Relaxed point defects in Zr6Ni2N (C2/m)

Each is one defect in a periodic cell, named by the atoms that it adds and removes. Nearby atoms may have rearranged, and its site needn't be the most stable one. Unless it was free, the lattice is the bulk crystal's, which may come from another functional.

Cu in place of one Zr atom (CuN6Ni12Zr35), relaxed in r2SCAN:
54
Lattice="0 -9.9203 0 5.1744 4.9601 8.9195 -0.6071 19.8406 17.8833" pbc="T T T"
Zr 0.747 -6.613 2.148
Zr 0.747 -3.307 2.148
Zr 0.695 0 2.14
Zr 1.366 -4.96 5.005
Zr 1.346 -1.647 4.999
Zr 1.346 1.647 4.999
Ni 2.381 -3.274 6.679
Ni 2.387 0 6.661
Ni 2.381 3.274 6.679
Zr 1.134 -1.651 8.409
Zr 1.134 1.651 8.409
Zr 1.124 4.96 8.429
Zr 3.746 0 9.421
Zr 3.729 3.303 9.431
Zr 3.729 6.618 9.431
Zr 0.413 3.266 11.138
Zr 0.413 6.654 11.138
Zr 0.427 9.92 11.099
Ni 2.502 1.645 11.151
Ni 2.455 4.96 11.167
Ni 2.502 8.276 11.151
Zr 3.532 3.297 12.85
Zr 3.532 6.623 12.85
Zr 3.589 9.92 12.844
Zr 0.894 4.96 13.903
Zr 1.063 8.278 13.944
Zr 1.063 11.562 13.944
Ni 2.06 6.575 15.602
Ni 2.06 13.265 15.602
Zr 4.15 4.96 15.678
Zr 4.147 8.264 15.69
Ni 2.086 9.92 15.656
Zr 4.147 11.576 15.69
Zr 0.848 8.268 17.343
Zr 0.848 11.572 17.343
Zr 0.836 14.88 17.315
N 4.863 8.269 17.875
N 4.863 11.571 17.875
N -0.604 13.22 17.856
N 4.857 14.88 17.851
N -0.604 16.54 17.856
Zr 3.417 13.224 18.409
Zr 3.417 16.537 18.409
Zr 3.432 9.92 18.483
Ni 2.231 14.88 20.138
Ni 2.168 11.492 20.192
Ni 2.168 18.269 20.192
Zr 3.279 13.192 21.777
Zr 3.279 16.569 21.777
Cu 3.11 19.841 22.05
Zr 3.842 14.88 24.614
Zr 3.869 18.193 24.597
Zr 3.869 21.488 24.597
N 4.566 14.88 26.785

Cu in place of one Ni atom (CuN6Ni11Zr36), relaxed in r2SCAN:
54
Lattice="0 -9.9203 0 5.1744 4.9601 8.9195 -0.6071 19.8406 17.8833" pbc="T T T"
N 0.003 0 0.006
Zr 0.727 -6.61 2.166
Zr 0.727 -3.31 2.166
Zr 0.728 0 2.179
Zr 1.321 -4.96 5.002
Zr 1.29 -1.695 4.97
Zr 1.29 1.695 4.97
Ni 2.377 -3.299 6.702
Cu 2.407 0 6.722
Ni 2.377 3.299 6.702
Zr 1.124 -1.673 8.43
Zr 1.124 1.673 8.43
Zr 1.143 4.96 8.41
N -0.301 0 8.935
Zr 3.738 0 9.447
Zr 3.734 3.308 9.448
Zr 3.734 6.612 9.448
Zr 0.416 3.305 11.122
Zr 0.416 6.615 11.122
Zr 0.421 9.92 11.112
Ni 2.495 1.651 11.16
Ni 2.491 4.96 11.163
Ni 2.495 8.269 11.16
Zr 3.542 3.303 12.86
Zr 3.542 6.617 12.86
Zr 3.555 9.92 12.858
Zr 1.023 4.96 13.934
Zr 1.021 8.271 13.938
Zr 1.021 11.569 13.938
Ni 2.069 6.617 15.636
Ni 2.078 9.92 15.64
Ni 2.069 13.224 15.636
Zr 4.142 4.96 15.689
Zr 4.14 8.265 15.692
Zr 4.14 11.575 15.692
Zr 0.839 14.88 17.346
Zr 0.845 8.274 17.358
Zr 0.845 11.567 17.358
N 4.87 8.272 17.865
N 4.87 11.569 17.865
N -0.604 13.227 17.88
N -0.604 16.534 17.88
Zr 3.43 9.92 18.396
Zr 3.426 13.229 18.395
Zr 3.426 16.532 18.395
Ni 2.19 11.571 20.107
Ni 2.191 14.88 20.099
Ni 2.19 18.19 20.107
Zr 3.232 13.223 21.805
Zr 3.232 16.537 21.805
Zr 3.229 19.841 21.814
Zr 3.851 14.88 24.632
Zr 3.882 18.141 24.624
Zr 3.882 21.54 24.624

Cu in place of one N atom (CuN5Ni12Zr36), relaxed in r2SCAN:
54
Lattice="0 -9.9203 0 5.1744 4.9601 8.9195 -0.6071 19.8406 17.8833" pbc="T T T"
Zr 0.76 -6.671 2.147
Zr 0.76 -3.244 2.147
Zr 0.523 0.003 2.971
Zr 1.297 -4.957 4.941
Zr 1.337 -1.792 5.136
Zr 1.337 1.798 5.136
Ni 2.425 -3.446 6.74
Ni 2.345 0.003 6.719
Ni 2.426 3.451 6.74
Zr 1.15 -1.665 8.435
Zr 1.15 1.67 8.435
Zr 1.129 4.963 8.456
Zr 3.752 0.003 9.436
Zr 3.754 3.306 9.466
Zr 3.754 6.62 9.466
Ni 2.498 1.678 11.097
Zr 0.386 3.306 11.103
Zr 0.386 6.619 11.103
Ni 2.498 8.247 11.097
Zr 0.398 9.923 11.093
Ni 2.49 4.963 11.155
Zr 3.507 9.923 12.824
Zr 3.456 3.234 12.912
Zr 3.457 6.691 12.912
Zr 0.976 8.255 13.849
Zr 0.975 11.591 13.849
Zr 0.879 4.963 13.882
Ni 2.126 6.447 15.539
Ni 2.125 13.398 15.539
Zr 4.269 4.963 15.632
Ni 2.01 9.923 15.561
Zr 4.126 8.281 15.691
Zr 4.126 11.565 15.691
Zr 0.973 8.037 17.1
Zr 0.973 11.809 17.1
Zr 0.828 14.883 17.345
N 4.868 4.963 17.84
N 4.86 8.269 17.859
N 4.86 11.576 17.859
N -0.596 13.22 17.861
N -0.596 16.546 17.861
Zr 3.366 9.923 18.309
Zr 3.421 13.228 18.375
Zr 3.421 16.538 18.375
Cu 0.311 9.922 18.529
Ni 2.064 11.408 20.085
Ni 2.163 14.883 20.075
Ni 2.064 18.358 20.085
Zr 3.186 13.191 21.747
Zr 3.186 16.576 21.747
Zr 3.19 19.843 21.816
Zr 3.95 14.883 24.498
Zr 3.788 18.188 24.611
Zr 3.788 21.498 24.611
